Relaxed structures from a DFT study of NiCp2 adsorbed on bare α-Al2O3(0001)

They can include metastable forms and reference structures, such as a clean host or a free molecule. Learned potentials proposed many of the starting structures, and made any amorphous part.

A slab (Al56C10H10NiO84, net moment 2 μB), relaxed in r2SCAN+rVV10 with the first 35 atoms held:
161
Lattice="12.5758 0 0 -6.2879 10.891 0 0 0 28" pbc="T T F"
Al 0.001 0 5
Al 8.085 1.556 5
Al 3.594 3.112 5
Al -0.897 4.668 5
Al 7.187 6.224 5
Al 2.696 7.78 5
Al -1.796 9.335 5
O 11.002 0.59 5.137
O 1.299 1.069 5.137
O 3.871 1.453 5.137
O 6.511 2.146 5.137
O 9.383 2.625 5.137
O -0.621 3.009 5.137
O 2.019 3.702 5.137
O 4.892 4.181 5.137
O 7.464 4.565 5.137
O -2.472 5.258 5.137
O 0.401 5.737 5.137
O 2.972 6.121 5.137
O 5.612 6.814 5.137
O -4.091 7.293 5.137
O -1.519 7.677 5.137
O 1.121 8.369 5.137
O 3.994 8.848 5.137
O 6.565 9.233 5.137
O -3.37 9.925 5.137
O -0.498 10.404 5.137
O 2.074 10.789 5.137
Al 5.391 1.038 6.002
Al 0.899 2.594 6.002
Al 8.984 4.149 6.002
Al 4.492 5.705 6.002
Al 0.001 7.261 6.002
Al -4.49 8.817 6.002
Al 3.594 10.373 6.002
Al 2.701 0.526 6.281
Al 10.778 2.079 6.282
Al 6.287 3.628 6.287
Al 1.797 5.186 6.287
Al -2.692 6.737 6.283
Al 5.386 8.296 6.283
Al 0.902 9.855 6.284
O 4.267 0.051 7.29
O 6.791 0.555 7.279
O 9.601 0.931 7.279
O -0.219 1.627 7.27
O 2.296 2.117 7.275
O 5.098 2.486 7.28
O 7.873 3.181 7.275
O 10.377 3.684 7.271
O 0.614 4.051 7.281
O 3.378 4.73 7.283
O 5.889 5.223 7.282
O 8.686 5.62 7.297
O -1.113 6.288 7.277
O 1.406 6.784 7.284
O 4.207 7.155 7.284
O 6.973 7.838 7.292
O -3.086 8.345 7.283
O -0.277 8.71 7.277
O 2.493 9.392 7.282
O 5.017 9.886 7.298
O -4.787 10.26 7.282
Al -0.001 0.036 8.167
Al 8.087 1.56 8.17
Al 3.587 3.113 8.179
Al -0.904 4.67 8.175
Al 7.162 6.209 8.198
Al 2.701 7.773 8.184
Al -1.766 9.323 8.181
Al -4.486 8.81 8.5
Al 5.398 1.042 8.611
Al 0.891 2.616 8.612
Al 8.983 4.156 8.587
Al 4.483 5.691 8.594
Al 0.01 7.254 8.587
Al 3.598 10.363 8.589
O 1.115 0.955 9.431
O 6.703 2.047 9.442
O -0.637 3.232 9.437
O 8.378 0.099 9.462
O 11.201 0.455 9.465
O 3.854 1.662 9.453
O 9.205 2.536 9.474
O 2.208 3.571 9.487
O 4.701 4.075 9.488
O 7.476 4.784 9.492
O -2.306 5.159 9.48
O 0.219 5.644 9.479
O 2.983 6.315 9.493
O 5.779 6.685 9.482
O 8.301 7.274 9.54
O -1.498 7.885 9.471
O 1.3 8.258 9.484
O 3.823 8.746 9.491
O -3.246 9.798 9.507
O -0.716 10.298 9.475
O 6.679 9.396 9.591
Al 2.687 0.557 10.344
Al 10.803 2.085 10.47
Al 6.261 3.586 10.49
Al 1.79 5.149 10.495
Al -2.67 6.741 10.511
Al 5.374 8.272 10.531
Al 0.893 9.872 10.475
Al 8.072 1.549 10.74
Al 0.002 0.044 10.781
Al 3.58 3.075 10.786
Al -0.88 4.649 10.752
Al 7.162 6.192 10.806
Al 2.686 7.774 10.767
Al -1.782 9.356 10.79
Al -4.518 8.779 11.163
O 4.081 0.03 11.639
O 6.937 0.454 11.559
O 9.607 1.142 11.601
O -0.36 1.571 11.559
O 5.101 2.629 11.6
O 7.675 3.065 11.628
O -2.019 3.559 11.613
O 0.628 4.22 11.591
O 6.043 5.079 11.643
O 8.708 5.796 11.624
O -1.288 6.178 11.635
O 1.578 6.659 11.634
O 4.197 7.346 11.648
O 6.776 7.734 11.618
O -2.932 8.251 11.584
O -0.267 8.916 11.623
O 2.299 9.309 11.632
O 5.176 9.798 11.627
O -4.718 10.471 11.619
O 2.404 1.967 11.681
Al 8.978 4.136 11.725
O 3.185 4.599 11.656
Al 0.005 7.253 11.749
Al 4.472 5.683 11.775
Al 3.599 10.38 11.778
Al 5.441 1.035 12.178
Al 0.828 2.632 12.227
Ni 2.641 0.469 13.06
H 0.67 10.146 13.987
H -1.134 3.766 14.149
C 5.565 0.975 14.271
H 6.227 1.835 14.334
C 0.795 2.681 14.332
C -0.613 2.837 14.335
C -0.305 10.501 14.289
H 10.305 1.388 14.475
C 11.369 1.578 14.51
H 1.506 3.482 14.517
C 1.062 1.266 14.566
H -1.427 8.629 14.623
C -1.396 9.709 14.617
C -0.2 0.63 14.67
C 4.18 1.001 14.669
H 5.943 10.46 14.826
C -2.5 10.546 14.882
H 3.668 1.9 14.983
H 1.882 0.964 15.197
H -3.444 10.193 15.279

A slab (Al56C10H10NiO84, net moment 2 μB), relaxed in r2SCAN+rVV10 with the first 35 atoms held:
161
Lattice="12.5758 0 0 -6.2879 10.891 0 0 0 28" pbc="T T F"
Al 0.001 0 5
Al 8.085 1.556 5
Al 3.594 3.112 5
Al -0.897 4.668 5
Al 7.187 6.224 5
Al 2.696 7.78 5
Al -1.796 9.335 5
O 11.002 0.59 5.137
O 1.299 1.069 5.137
O 3.871 1.453 5.137
O 6.511 2.146 5.137
O 9.383 2.625 5.137
O -0.621 3.009 5.137
O 2.019 3.702 5.137
O 4.892 4.181 5.137
O 7.464 4.565 5.137
O -2.472 5.258 5.137
O 0.401 5.737 5.137
O 2.972 6.121 5.137
O 5.612 6.814 5.137
O -4.091 7.293 5.137
O -1.519 7.677 5.137
O 1.121 8.369 5.137
O 3.994 8.848 5.137
O 6.565 9.233 5.137
O -3.37 9.925 5.137
O -0.498 10.404 5.137
O 2.074 10.789 5.137
Al 5.391 1.038 6.002
Al 0.899 2.594 6.002
Al 8.984 4.149 6.002
Al 4.492 5.705 6.002
Al 0.001 7.261 6.002
Al -4.49 8.817 6.002
Al 3.594 10.373 6.002
Al 2.701 0.526 6.28
Al 10.778 2.08 6.282
Al 6.287 3.628 6.288
Al 1.797 5.186 6.287
Al -2.692 6.737 6.283
Al 5.386 8.296 6.283
Al 0.902 9.855 6.284
O 4.267 0.051 7.29
O 6.792 0.555 7.281
O 9.601 0.93 7.279
O -0.22 1.627 7.27
O 2.296 2.116 7.275
O 5.099 2.485 7.281
O 7.874 3.181 7.276
O 10.377 3.684 7.271
O 0.614 4.051 7.281
O 3.377 4.73 7.283
O 5.889 5.224 7.282
O 8.686 5.621 7.297
O -1.114 6.288 7.277
O 1.405 6.785 7.282
O 4.207 7.156 7.283
O 6.973 7.838 7.293
O -3.087 8.345 7.283
O -0.277 8.71 7.276
O 2.493 9.392 7.283
O 5.018 9.885 7.297
O -4.788 10.26 7.282
Al -0.001 0.037 8.163
Al 8.089 1.561 8.172
Al 3.588 3.113 8.179
Al -0.904 4.671 8.175
Al 7.162 6.208 8.198
Al 2.7 7.771 8.184
Al -1.766 9.324 8.179
Al -4.486 8.809 8.499
Al 5.399 1.042 8.611
Al 0.891 2.617 8.612
Al 8.983 4.156 8.591
Al 4.484 5.691 8.597
Al 0.009 7.254 8.588
Al 3.598 10.362 8.587
O 1.116 0.954 9.43
O 6.705 2.047 9.444
O -0.639 3.232 9.437
O 8.38 0.098 9.467
O 11.199 0.451 9.462
O 3.855 1.662 9.453
O 9.207 2.535 9.477
O 2.209 3.568 9.488
O 4.702 4.074 9.485
O 7.474 4.785 9.49
O -2.305 5.157 9.483
O 0.218 5.645 9.474
O 2.981 6.317 9.489
O 5.78 6.686 9.482
O 8.302 7.274 9.541
O -1.5 7.887 9.469
O 1.3 8.259 9.481
O 3.824 8.747 9.495
O -3.248 9.798 9.507
O -0.715 10.298 9.475
O 6.683 9.394 9.596
Al 2.688 0.557 10.34
Al 10.804 2.085 10.469
Al 6.263 3.589 10.489
Al 1.792 5.151 10.491
Al -2.67 6.74 10.511
Al 5.375 8.268 10.535
Al 0.892 9.871 10.476
Al 8.074 1.552 10.745
Al 0.002 0.043 10.775
Al 3.583 3.075 10.788
Al -0.879 4.651 10.753
Al 7.163 6.189 10.807
Al 2.686 7.772 10.766
Al -1.781 9.351 10.785
Al -4.518 8.778 11.159
O -0.36 1.568 11.547
O 4.086 0.031 11.628
O 6.938 0.456 11.564
O 9.61 1.142 11.606
O 5.105 2.63 11.598
O 7.681 3.07 11.629
O -2.009 3.557 11.631
O 0.632 4.225 11.58
O 6.042 5.08 11.645
O 8.709 5.794 11.625
O -1.287 6.181 11.632
O 1.579 6.659 11.632
O 4.196 7.344 11.648
O 6.777 7.732 11.62
O -2.933 8.252 11.584
O -0.267 8.915 11.623
O 2.295 9.305 11.63
O 5.177 9.8 11.632
O -4.718 10.47 11.627
O 2.409 1.96 11.693
O 3.187 4.6 11.651
Al 8.987 4.136 11.753
Al 4.472 5.682 11.797
Al 0.007 7.253 11.758
Al 3.594 10.376 11.758
Al 5.441 1.039 12.181
Al 0.835 2.641 12.217
Ni 2.673 0.444 13.049
H -0.676 2.742 13.783
H 0.64 10.199 14.018
H 0.122 0.244 14.148
C 0.327 2.5 14.162
C 5.484 0.988 14.282
C -0.353 10.525 14.288
H 6.126 1.862 14.373
C 0.575 1.121 14.597
H -1.441 8.62 14.554
C -1.435 9.7 14.569
C 4.087 0.979 14.652
C -2.562 10.509 14.831
H 3.535 1.848 14.984
C 0.877 3.342 15.188
H 0.853 4.423 15.174
H -3.51 10.139 15.197
C 1.22 1.189 15.823
C 1.429 2.549 16.171
H 1.534 0.351 16.428
H 1.948 2.894 17.055

The free adsorbate (C10H10Ni, net moment 2 μB), relaxed in r2SCAN+rVV10:
21
C10H10Ni
Ni 0 0 0
C 2.122 0.434 -0.058
C 1.825 -0.277 1.136
C 1.306 -1.548 0.772
C 1.282 -1.623 -0.646
C 1.787 -0.398 -1.159
H 2.517 1.436 -0.118
H 1.954 0.092 2.142
H 0.971 -2.315 1.454
H 0.927 -2.457 -1.231
H 1.882 -0.139 -2.202
C -2.041 -0.226 0.693
C -2.029 -0.218 -0.727
C -1.513 1.034 -1.155
C -1.206 1.801 0.001
C -1.532 1.022 1.143
H -2.363 -1.043 1.32
H -2.34 -1.028 -1.369
H -1.364 1.343 -2.178
H -0.783 2.793 0.01
H -1.4 1.319 2.172
